Relaxed structures from a DFT study of an O vacancy near the interface of amorphous Al2O3 on amorphous InGaZn4O7

They can include metastable forms and reference structures, such as a clean host or a free molecule. Learned potentials proposed many of the starting structures, and made any amorphous part.

A periodic cell (Al52Ga11In11O154Zn44), relaxed in r2SCAN:
272
Lattice="11 0 0 0 11 0 0 0 25.5228" pbc="T T T"
Al 3.624 1.356 0.04
Zn 3.561 4.401 0.055
Zn 0.55 1.331 0.239
O 5.512 3.903 0.188
O 8.553 7.76 0.187
Al 10.676 4.577 0.357
Zn 2.235 6.99 0.402
Zn 10.507 7.899 0.443
Zn 5.078 8.635 0.398
Ga 6.63 0.506 0.541
O 6.996 9.735 0.603
In 7.55 5.815 0.683
O 3.197 8.855 0.803
Zn 8.601 2.306 1.449
O 2.985 5.607 1.441
O 5.995 7.197 1.449
O 3.982 1.854 1.694
O 10.401 1.548 1.848
O 7.73 3.983 2.081
O 10.83 4.475 2.146
O 0.859 7.605 2.075
In 7.732 8.457 2.146
O 6.865 1.367 2.151
In 5.668 3.195 2.311
Zn 4.448 6.506 2.406
Zn 1.345 5.691 2.579
O 8.671 6.595 2.566
Zn 2.334 8.912 2.651
Zn 10.707 10.895 2.84
Ga 3.045 0.964 3.044
O 9.521 9.357 3
O 1.662 10.702 3.024
Zn 0.321 2.774 3.174
O 4.823 4.865 3.377
Zn 10.482 7.675 3.515
In 8.936 4.817 3.642
O 3.786 7.918 3.615
O 2.165 2.47 3.714
O 6.942 9.574 3.698
O 4.394 10.988 3.826
Zn 6.314 0.609 3.876
O 5.461 2.491 4.422
O 1.926 5.511 4.436
Zn 5.221 8.982 4.45
O 10.169 3.36 4.706
Ga 8.644 10.002 4.659
O 10.26 0.169 4.822
In 3.347 3.855 4.762
Zn 5.734 5.768 4.83
O 0.938 8.43 4.795
O 9.942 6.315 5.032
Zn 2.594 7.316 5.066
O 7.546 5.007 5.271
Zn 1.021 10.386 5.278
O 7.653 0.418 5.414
O 6.345 7.388 5.6
Zn 4.289 0.587 5.695
In 0.379 4.802 5.757
Zn 9.424 1.604 5.931
Ga 8.125 6.841 5.928
O 8.913 8.637 5.89
O 4.696 4.681 6.147
O 2.448 0.327 6.207
In 6.45 3.232 6.171
O 4.967 9.754 6.224
O 1.919 3.58 6.478
In 10.805 7.964 6.543
O 3.247 7.703 6.831
Zn 6.587 10.731 6.919
O 5.438 1.441 7.073
Zn 1.583 1.773 7.135
O 8.19 2.54 7.157
Zn 5.325 8.097 7.251
Zn 2.89 9.616 7.34
O 0.557 6.194 7.384
O 0.811 9.536 7.381
O 10.713 1.519 7.577
O 8.631 6.766 7.755
Ga 4.523 5.007 8.023
Zn 2.419 6.59 8.161
O 6.107 4.026 8.287
O 6.67 9.457 8.388
Zn 2.289 4.071 8.516
O 5.43 6.599 8.538
Zn 0.04 10.845 8.549
Zn 4.247 1.165 8.593
Zn 9.783 2.891 8.561
Zn 6.996 2.312 8.759
O 2.622 2.151 8.857
Zn 7.284 5.559 8.856
Zn 10.282 5.683 8.908
O 3.865 10.26 8.931
In 8.312 8.415 9.112
O 8.803 4.423 9.349
O 0.534 4.112 9.362
O 9.469 10.09 9.564
O 2.397 7.537 9.803
O 5.725 1.361 9.94
O 8.577 2.002 10.063
Zn 5.651 10.132 10.057
O 10.404 7.137 10.21
O 1.14 10.903 10.177
O 7.453 6.998 10.402
Zn 5.42 7.125 10.423
In 2.813 9.521 10.634
Ga 8.519 0.298 10.719
In 2.132 1.659 10.857
Ga 1.077 7.159 10.994
Ga 8.436 3.639 11.104
O 4.718 8.742 11.231
Zn 10.739 9.843 11.236
Zn 0.389 4.346 11.291
O 7.157 10.276 11.29
Ga 5.412 2.454 11.374
O 3.698 3.135 11.446
O 6.625 3.867 11.396
Zn 8.951 6.907 11.691
O 3.441 0.26 11.77
O 9.597 4.921 11.83
O 1.184 8.743 11.938
Zn 3.446 4.926 12.045
O 9.74 0.273 12.094
O 0.689 2.59 12.073
O 1.615 5.733 12.12
O 4.957 6.09 12.083
O 9.384 8.61 12.584
Zn 6.535 5.269 12.82
O 8.525 2.61 12.905
Ga 10.197 1.802 12.969
Zn 4.739 7.849 13.016
Zn 7.748 9.573 12.996
O 5.612 1.614 13.137
Al 4.058 0.52 13.368
O 8.032 6.227 13.64
Zn 0.019 8.64 13.609
Zn 9.706 5.292 13.769
O 2.979 7.534 13.876
Ga 7.149 2.378 14.108
Zn 1.508 2.751 14.093
O 2.827 4.484 14.119
Al 1.917 6.101 14.058
O 6.363 8.344 14.101
O 3.112 1.665 14.224
Zn 4.363 3.146 14.183
O 0.186 6.784 14.235
O 4.226 9.996 14.324
O 0.109 1.305 14.418
O 10.785 3.929 14.41
O 6.223 4.03 14.369
O 7.232 10.661 14.589
O 1.243 9.679 14.759
Al 2.845 8.936 14.924
Al 7.589 7.328 14.979
Al 5.797 9.787 15.242
Al 0.37 0.031 15.52
O 7.82 1.895 15.783
O 1.756 5.95 15.939
O 9.047 7.849 15.87
Al 8.14 0.184 15.985
O 4.35 5.704 16.022
Al 0.148 6.769 16.042
O 9.731 10.441 15.962
Al 10.856 3.872 16.136
Al 2.982 4.461 16.15
Al 5.923 4.798 16.063
O 4.591 3.248 16.185
O 1.575 3.254 16.245
O 6.808 6.401 16.23
O 5.346 0.182 16.549
O 10.118 5.475 16.642
O 3.172 8.419 16.571
O 6.342 8.91 16.696
O 0.956 0.538 17.017
O 7.417 4.185 16.989
Al 9.746 8.995 16.984
Al 4.868 1.788 17.144
O 0.354 8.234 17.058
O 9.9 2.936 17.222
Al 3.552 6.505 17.445
Al 1.655 1.997 17.515
Al 8.005 2.569 17.511
Al 8.577 5.381 17.573
O 7.747 10.983 17.728
Al 6.439 7.47 17.8
Al 1.937 8.674 17.83
O 3.07 4.759 17.938
O 3.311 1.537 17.959
Al 6.086 10.247 17.979
O 6.202 2.35 18.216
O 5.051 6.559 18.456
O 7.796 6.613 18.582
O 2.436 7.218 18.631
O 9.501 9.434 18.687
O 2.224 10.05 18.85
O 1.12 2.943 18.909
O 8.834 1.895 19.046
Al 10.231 3.084 19.092
O 9.175 4.572 19.12
O 5.994 8.826 19.087
Al 8.952 0.139 19.241
O 5.104 0.143 19.33
Al 3.341 0.348 19.272
Al 2.519 4.192 19.491
Al 5.76 3.103 19.733
O 3.958 3.116 20.105
O 6.468 4.697 20.072
O 1.141 5.299 20.072
Al 5.205 5.934 20.104
Al 10.013 8.504 20.084
Al 8.191 5.627 20.175
O 0.74 8.414 20.162
O 10.685 0.257 20.276
Al 2.032 6.969 20.343
Al 1.19 10.149 20.441
O 9.351 6.991 20.488
O 3.576 5.587 20.643
Al 5.052 8.646 20.582
O 7.77 10.825 20.564
O 2.459 0.424 20.81
Al 6.117 0.35 20.876
O 10.548 3.031 20.933
O 3.32 8.341 20.989
O 5.914 2.074 21.158
O 5.868 7.163 21.206
Al 0.573 4.369 21.432
Al 10.747 1.438 21.679
O 9.523 9.192 21.66
O 5.307 9.989 21.67
Al 4.261 2.638 21.855
O 2.193 3.765 22.047
O 8.368 5.553 22.046
O 1.835 6.645 22.15
Al 9.03 7.3 22.212
Al 8.413 10.494 22.241
O 0.956 10.071 22.378
O 9.238 1.142 22.54
Al 3.286 5.338 22.521
Al 2.354 0.325 22.604
O 3.968 1.154 22.783
O 4.719 4.09 22.821
Al 2.977 8.074 22.765
O 1.07 1.625 22.94
O 6.843 0.324 23.003
O 10.785 4.807 22.973
O 7.634 7.946 23.024
Al 5.978 7.222 23.104
O 4.214 6.831 23.17
O 10.44 7.496 23.294
O 7.548 3.379 23.413
Al 8.95 4.581 23.36
Al 10.619 9.314 23.395
Al 5.075 10.566 23.4
O 3.264 9.848 23.5
Al 7.9 1.661 23.575
Al 0.826 6.357 23.676
Al 1.642 3.266 23.785
O 8.966 9.955 23.912
Al 6.036 4.22 24.02
O 2.274 5.091 24.094
O 5.754 8.869 24.114
O 6.536 5.883 24.224
O 1.943 7.867 24.242
Al 7.699 8.898 24.575
O 3.03 2.748 24.76
Al 2.12 9.576 25.026
O 5.051 0.415 25.088
O 0.397 3.157 25.124
O 9.066 4.733 25.141
O 0.297 9.54 25.104
O 8.002 1.478 25.302
O 0.339 6.142 25.437
O 2.173 0.334 25.494

A periodic cell (Al52Ga11In11O154Zn44, charge +2), relaxed in HSE06:
272
Lattice="11 0 0 0 11 0 0 0 25.5228" pbc="T T T"
O 2.155 0.294 0.048
Al 3.586 1.328 0.046
Zn 2.47 6.794 0.032
Zn 3.566 4.311 0.074
Zn 0.5 1.296 0.171
O 5.505 3.868 0.166
O 8.545 7.774 0.172
Al 10.681 4.595 0.288
Zn 5.069 8.653 0.335
Zn 10.541 7.904 0.388
Ga 6.637 0.533 0.462
In 7.543 5.85 0.606
O 7.004 9.766 0.558
O 3.176 8.768 0.708
Zn 8.582 2.369 1.379
O 2.974 5.615 1.407
O 5.975 7.2 1.399
O 3.885 1.906 1.707
O 10.371 1.577 1.833
O 7.71 4.05 2.046
O 6.821 1.404 2.081
O 10.818 4.52 2.077
O 0.675 7.677 2.126
In 7.682 8.468 2.058
In 5.672 3.232 2.266
Zn 1.279 5.821 2.438
Zn 4.417 6.55 2.363
Zn 2.248 8.85 2.454
O 8.649 6.692 2.605
Zn 10.625 0.014 2.951
Ga 2.974 0.962 3.009
O 1.625 10.652 3.008
Zn 0.253 2.874 3.094
O 9.394 9.521 3.149
O 4.804 4.897 3.335
In 8.836 4.898 3.633
Zn 10.337 7.733 3.55
O 3.646 7.916 3.58
O 6.708 9.466 3.596
O 4.312 0.026 3.838
Zn 6.197 0.654 3.761
O 2.07 2.408 3.856
O 5.45 2.512 4.38
O 1.843 5.504 4.368
Zn 4.984 9.044 4.43
In 3.305 3.925 4.601
Ga 8.242 9.802 4.601
O 10.108 3.475 4.653
Zn 5.679 5.769 4.847
O 10.708 0.647 4.925
O 0.788 8.392 4.904
Zn 1.235 10.242 5.014
O 9.786 6.364 5.077
Zn 2.495 7.309 5.065
O 7.632 0.41 5.219
O 7.469 4.971 5.282
Zn 9.206 1.674 5.586
Zn 4.247 0.66 5.711
In 0.293 4.97 5.716
O 6.304 7.345 5.689
Zn 1.056 1.734 5.919
O 8.771 8.697 5.921
Ga 8.062 6.823 6.026
O 4.533 4.618 6.079
O 2.391 0.302 6.163
In 6.387 3.244 6.161
O 4.984 9.83 6.204
O 1.644 3.533 6.494
In 10.618 8.114 6.653
O 3.266 7.728 6.779
Zn 6.589 10.852 6.924
O 8.15 2.343 7.034
O 5.398 1.493 7.094
O 0.486 6.314 7.339
Zn 5.384 8.217 7.314
Zn 2.955 9.687 7.308
O 0.919 9.323 7.68
Zn 4.766 5.276 7.807
O 8.667 6.916 7.815
O 0.105 1.79 7.91
O 6.288 4.109 8.161
Zn 2.028 7.239 8.153
Ga 1.435 3.111 8.329
Zn 9.488 2.761 8.401
O 6.716 9.582 8.376
Zn 4.192 1.159 8.63
O 5.467 6.764 8.636
Zn 0.311 10.906 8.641
Zn 6.836 2.395 8.833
Zn 7.385 5.627 8.923
O 3.881 10.261 8.934
Zn 10.343 5.727 8.969
O 2.827 2.353 9.171
O 8.918 4.403 9.291
In 8.285 8.578 9.276
O 0.788 4.388 9.422
O 9.621 10.169 9.523
O 2.538 7.508 9.911
O 5.682 1.355 10.009
O 8.473 2.01 10.005
Zn 5.701 10.212 10.114
O 10.532 7.131 10.29
O 1.311 10.977 10.304
O 7.548 7.019 10.438
Zn 5.479 7.166 10.508
Ga 8.652 0.33 10.696
In 2.906 9.539 10.705
In 2.302 1.681 11.113
Ga 8.501 3.634 11.093
Ga 1.181 7.177 11.087
O 7.375 10.132 11.157
O 6.686 3.883 11.342
Zn 0.505 4.374 11.346
O 4.815 8.809 11.285
Zn 10.856 9.943 11.341
Ga 5.509 2.44 11.48
Zn 9.06 6.938 11.733
O 3.605 0.242 11.846
O 3.842 3.144 11.772
O 9.674 4.892 11.808
O 1.281 8.779 11.988
O 9.846 0.43 12.056
O 0.792 2.646 12.144
Zn 3.52 4.988 12.118
O 5.04 6.126 12.134
O 1.704 5.754 12.191
O 9.501 8.672 12.596
Zn 6.612 5.26 12.827
O 8.531 2.612 12.877
Zn 7.83 9.577 13
Ga 10.255 1.933 13.075
Zn 4.803 7.875 13.076
O 5.74 1.55 13.181
Al 4.192 0.484 13.457
O 8.118 6.232 13.619
Zn 0.106 8.603 13.663
Zn 9.771 5.25 13.768
O 3.039 7.522 13.919
Ga 7.207 2.391 14.141
Al 1.978 6.102 14.127
O 6.462 8.331 14.112
Zn 1.597 2.665 14.195
Zn 4.385 3.155 14.153
O 2.82 4.464 14.193
O 0.22 6.714 14.248
O 3.218 1.608 14.292
O 0.236 1.189 14.369
O 10.642 3.722 14.405
O 6.255 4.025 14.358
O 4.309 9.936 14.366
O 7.304 10.639 14.592
O 1.306 9.622 14.843
Al 7.662 7.295 14.988
Al 2.913 8.905 14.986
Al 5.889 9.755 15.259
Al 0.416 10.986 15.555
O 7.873 1.88 15.787
O 9.134 7.791 15.875
Al 8.189 0.174 15.994
O 4.379 5.691 16.027
O 1.786 5.97 15.984
O 9.766 10.404 15.966
Al 10.819 3.797 16.13
Al 5.938 4.771 16.067
Al 0.141 6.74 16.065
O 4.625 3.237 16.177
O 1.561 3.252 16.246
Al 3.008 4.447 16.161
O 6.859 6.367 16.225
O 5.396 0.161 16.544
O 10.116 5.41 16.597
O 3.226 8.379 16.623
O 6.44 8.896 16.709
O 0.946 0.551 17.046
O 7.421 4.145 16.992
Al 9.776 8.969 16.996
Al 4.885 1.767 17.128
O 0.371 8.197 17.089
O 9.904 2.881 17.252
Al 3.563 6.497 17.436
Al 1.66 2 17.528
Al 8.005 2.532 17.538
Al 8.573 5.354 17.551
O 7.779 0.009 17.732
Al 6.459 7.454 17.805
Al 1.951 8.631 17.849
O 3.322 1.525 17.938
O 3.101 4.735 17.938
Al 6.127 10.24 17.977
O 6.201 2.33 18.221
O 5.062 6.559 18.453
O 7.809 6.59 18.572
O 2.447 7.179 18.639
O 9.5 9.427 18.683
O 2.229 10.03 18.834
O 1.13 2.941 18.918
O 8.826 1.897 19.089
Al 10.232 3.073 19.098
O 9.189 4.566 19.105
O 6.008 8.819 19.08
Al 8.965 0.139 19.245
Al 3.343 0.329 19.24
O 5.104 0.124 19.305
Al 2.521 4.178 19.476
Al 5.755 3.103 19.721
O 3.954 3.115 20.11
O 6.464 4.694 20.065
O 1.151 5.28 20.063
Al 8.197 5.616 20.148
Al 5.202 5.929 20.095
O 0.743 8.402 20.147
Al 10.018 8.496 20.071
O 10.684 0.247 20.262
Al 2.032 6.942 20.33
Al 1.19 10.14 20.408
O 9.346 6.989 20.474
Al 5.05 8.648 20.562
O 7.761 10.819 20.554
O 3.581 5.581 20.654
Al 6.106 0.346 20.832
O 2.457 0.42 20.775
O 10.556 3.025 20.939
O 3.317 8.338 20.967
O 5.912 2.064 21.145
O 5.841 7.164 21.209
Al 0.577 4.365 21.419
O 9.513 9.191 21.643
O 5.301 9.998 21.65
Al 10.75 1.423 21.659
Al 4.274 2.629 21.84
O 8.353 5.555 22.021
O 2.176 3.775 22.076
O 1.823 6.621 22.129
Al 9.001 7.303 22.181
Al 8.403 10.5 22.217
O 0.956 10.066 22.343
O 9.236 1.139 22.517
Al 3.279 5.337 22.508
Al 2.354 0.318 22.556
Al 2.957 8.091 22.712
O 3.962 1.151 22.766
O 4.705 4.079 22.822
O 1.069 1.601 22.933
O 6.835 0.329 23.012
O 10.775 4.822 22.956
O 7.617 7.931 23.016
Al 5.954 7.231 23.081
O 4.182 6.853 23.193
Al 8.943 4.588 23.322
O 10.398 7.5 23.274
Al 10.605 9.318 23.343
O 7.545 3.389 23.396
Al 5.062 10.588 23.367
Al 7.898 1.671 23.53
O 3.251 9.864 23.483
Al 0.764 6.369 23.608
Al 1.631 3.238 23.764
O 8.956 9.959 23.88
Al 6.029 4.213 23.994
O 2.306 5.115 24.116
O 1.877 7.906 24.149
O 5.753 8.889 24.08
O 6.499 5.88 24.214
Al 7.692 8.91 24.53
O 2.99 2.707 24.756
Al 2.09 9.568 24.976
O 5.023 0.414 25.095
O 0.374 3.147 25.088
O 9.06 4.758 25.106
O 0.274 9.568 25.057
O 8.014 1.506 25.261
O 0.368 6.156 25.4

A periodic cell (Al52Ga11In11O154Zn44, charge +2), relaxed in HSE06:
272
Lattice="11 0 0 0 11 0 0 0 25.5228" pbc="T T T"
O 2.168 0.293 0.043
Al 3.601 1.326 0.064
Zn 3.589 4.32 0.067
Zn 2.451 6.81 0.07
Zn 0.52 1.299 0.187
O 5.546 3.899 0.167
O 8.544 7.729 0.177
Al 10.687 4.591 0.288
Zn 5.086 8.641 0.343
Zn 10.55 7.896 0.384
Ga 6.662 0.518 0.461
In 7.5 5.802 0.555
O 7.015 9.746 0.564
O 3.195 8.771 0.704
Zn 8.608 2.364 1.38
O 2.998 5.608 1.41
O 6.009 7.169 1.399
O 3.91 1.91 1.722
O 10.4 1.586 1.84
O 7.744 4.083 2.038
O 6.865 1.4 2.072
O 10.833 4.527 2.08
O 0.726 7.679 2.092
In 7.718 8.448 2.06
In 5.708 3.226 2.276
Zn 1.301 5.822 2.444
Zn 4.44 6.541 2.369
Zn 2.259 8.895 2.457
O 8.759 6.767 2.726
Zn 10.696 0.019 2.973
Ga 3.011 0.964 3.046
O 1.668 10.67 3.041
Zn 0.289 2.872 3.099
O 9.423 9.563 3.146
O 4.84 4.901 3.362
Zn 10.373 7.769 3.528
O 3.678 7.931 3.545
In 8.916 4.913 3.625
O 6.745 9.402 3.618
O 4.385 0.048 3.833
Zn 6.284 0.65 3.776
O 2.12 2.437 3.875
O 5.571 2.493 4.361
O 1.887 5.522 4.369
Zn 4.959 9.11 4.379
In 3.341 3.954 4.632
Ga 8.278 9.753 4.615
O 10.174 3.491 4.655
O 10.788 0.726 4.913
Zn 5.732 5.752 4.874
O 0.766 8.393 4.852
Zn 2.472 7.368 4.996
O 7.716 0.383 5.229
O 7.531 4.958 5.246
O 9.849 6.332 5.191
Zn 1.128 10.25 5.234
Zn 9.269 1.675 5.578
Zn 4.345 0.622 5.747
In 0.358 4.975 5.745
Zn 1.17 1.798 5.873
O 6.31 7.205 5.932
O 8.797 8.645 5.941
In 6.487 3.229 6.12
O 4.639 4.519 6.106
Ga 8.112 6.789 6.074
O 5.151 9.848 6.147
O 2.489 0.383 6.169
O 1.743 3.579 6.51
O 3.183 7.953 6.671
In 10.693 8.03 6.661
Zn 6.689 10.789 6.94
O 8.213 2.348 7.018
O 5.522 1.493 7.151
Zn 5.256 8.241 7.31
O 0.712 9.679 7.34
O 0.697 6.324 7.376
Zn 2.755 9.758 7.391
Zn 4.893 5.188 7.842
O 0.156 1.887 7.918
O 8.779 6.872 7.854
O 6.459 4.168 8.179
Zn 2.517 6.976 8.175
Ga 1.502 3.166 8.344
Zn 9.51 2.747 8.401
O 6.707 9.487 8.406
Zn 0.224 0.01 8.637
Zn 4.208 1.137 8.609
O 4.67 6.803 8.663
Zn 6.819 2.341 8.788
O 3.856 10.255 8.912
Zn 7.623 5.523 8.976
Zn 10.514 5.755 8.963
O 2.879 2.36 9.17
O 9.126 4.366 9.348
In 8.341 8.534 9.272
O 0.98 4.481 9.473
O 9.596 10.187 9.549
O 2.258 7.722 9.849
O 5.673 1.343 10.015
O 8.446 1.999 9.995
Zn 5.689 10.162 10.104
O 1.281 0.02 10.273
O 7.421 6.959 10.334
O 10.382 7.167 10.304
Zn 5.382 7.117 10.439
Ga 8.6 0.328 10.719
In 2.864 9.571 10.713
In 2.296 1.712 11.098
Ga 8.515 3.595 11.125
Ga 1.044 7.256 11.099
O 7.332 10.127 11.179
O 6.694 3.884 11.319
O 4.762 8.782 11.254
Zn 0.485 4.401 11.359
Zn 10.85 10.022 11.354
Ga 5.504 2.447 11.467
O 3.84 3.159 11.782
O 9.649 4.897 11.838
Zn 8.948 6.925 11.755
O 3.565 0.252 11.851
O 1.204 8.832 12.036
O 9.802 0.453 12.075
O 0.771 2.661 12.134
Zn 3.459 5.002 12.101
O 5 6.116 12.11
O 1.659 5.823 12.167
O 9.42 8.654 12.616
Zn 6.567 5.248 12.808
O 8.505 2.607 12.883
Zn 4.775 7.87 13.05
Zn 7.779 9.587 13.016
Ga 10.239 1.955 13.097
O 5.723 1.551 13.169
Al 4.171 0.496 13.455
O 8.069 6.235 13.605
Zn 0.023 8.62 13.686
Zn 9.741 5.263 13.787
O 3.016 7.537 13.907
Ga 7.176 2.385 14.144
Zn 4.361 3.179 14.131
Al 1.946 6.127 14.11
O 6.414 8.334 14.111
Zn 1.586 2.665 14.191
O 2.78 4.482 14.164
O 0.184 6.719 14.25
O 3.209 1.625 14.295
O 6.233 4.026 14.349
O 0.238 1.182 14.36
O 10.597 3.706 14.399
O 4.275 9.951 14.366
O 7.264 10.645 14.599
O 1.266 9.613 14.861
Al 7.626 7.305 14.981
Al 2.881 8.912 14.98
Al 5.85 9.759 15.264
Al 0.393 10.989 15.561
O 7.854 1.88 15.785
O 9.103 7.799 15.866
Al 8.161 0.172 15.997
O 4.357 5.697 16.009
O 1.765 5.977 15.971
O 9.74 10.407 15.963
Al 10.794 3.79 16.123
Al 2.982 4.461 16.147
Al 5.915 4.773 16.061
Al 0.124 6.74 16.066
O 4.606 3.245 16.166
O 1.541 3.258 16.234
O 6.837 6.369 16.218
O 5.373 0.163 16.549
O 10.094 5.407 16.583
O 3.203 8.38 16.616
O 6.424 8.9 16.705
O 0.921 0.562 17.048
O 7.404 4.146 16.984
Al 9.751 8.969 16.993
Al 4.866 1.776 17.12
O 0.344 8.19 17.097
O 9.885 2.877 17.25
Al 3.551 6.505 17.426
Al 1.646 2.007 17.522
Al 7.988 2.533 17.538
Al 8.556 5.351 17.546
O 7.761 0.013 17.735
Al 6.448 7.456 17.799
Al 1.931 8.631 17.849
O 3.307 1.528 17.932
O 3.083 4.742 17.923
Al 6.11 10.244 17.979
O 6.185 2.333 18.213
O 5.053 6.554 18.439
O 7.799 6.59 18.563
O 2.438 7.179 18.635
O 9.486 9.432 18.681
O 2.218 10.033 18.827
O 1.117 2.949 18.91
O 8.81 1.9 19.091
Al 10.22 3.071 19.098
O 9.181 4.567 19.098
O 5.994 8.818 19.073
Al 8.954 0.141 19.248
Al 3.333 0.332 19.236
O 5.093 0.122 19.31
Al 2.516 4.184 19.465
Al 5.747 3.103 19.718
O 3.945 3.116 20.096
O 6.459 4.694 20.059
O 1.149 5.278 20.066
Al 8.193 5.618 20.143
Al 5.199 5.931 20.084
O 0.738 8.403 20.14
Al 10.012 8.502 20.066
O 10.68 0.246 20.258
Al 2.029 6.942 20.329
Al 1.186 10.14 20.407
O 9.335 6.996 20.463
O 3.579 5.582 20.644
Al 5.043 8.651 20.558
O 7.755 10.815 20.557
Al 6.101 0.346 20.838
O 2.452 0.422 20.773
O 10.555 3.017 20.939
O 3.312 8.341 20.962
O 5.899 2.065 21.14
O 5.842 7.166 21.193
Al 0.587 4.349 21.419
O 9.517 9.189 21.644
Al 10.755 1.415 21.662
O 5.303 9.992 21.654
Al 4.253 2.627 21.83
O 8.368 5.546 22.012
O 2.191 3.762 22.071
O 1.828 6.62 22.126
Al 9.009 7.296 22.177
Al 8.4 10.489 22.221
O 0.956 10.066 22.34
O 9.243 1.123 22.519
Al 3.284 5.337 22.503
Al 2.357 0.315 22.557
Al 2.96 8.088 22.712
O 3.962 1.148 22.762
O 4.704 4.073 22.809
O 1.075 1.601 22.935
O 6.837 0.328 23.01
O 10.789 4.813 22.953
O 7.623 7.921 23.009
Al 5.956 7.232 23.063
O 4.189 6.851 23.177
Al 8.959 4.575 23.308
O 10.407 7.493 23.269
Al 10.608 9.313 23.343
O 7.555 3.38 23.381
Al 5.065 10.586 23.372
Al 7.907 1.663 23.528
O 3.255 9.859 23.48
Al 0.777 6.362 23.608
Al 1.65 3.237 23.772
O 8.955 9.942 23.886
Al 6.035 4.199 23.965
O 2.314 5.108 24.11
O 5.762 8.879 24.082
O 6.498 5.869 24.171
O 1.889 7.897 24.152
Al 7.697 8.885 24.535
O 3.015 2.707 24.765
Al 2.101 9.565 24.976
O 5.039 0.414 25.099
O 0.393 3.147 25.095
O 9.068 4.747 25.093
O 0.282 9.56 25.053
O 8.031 1.501 25.257
O 0.374 6.148 25.395
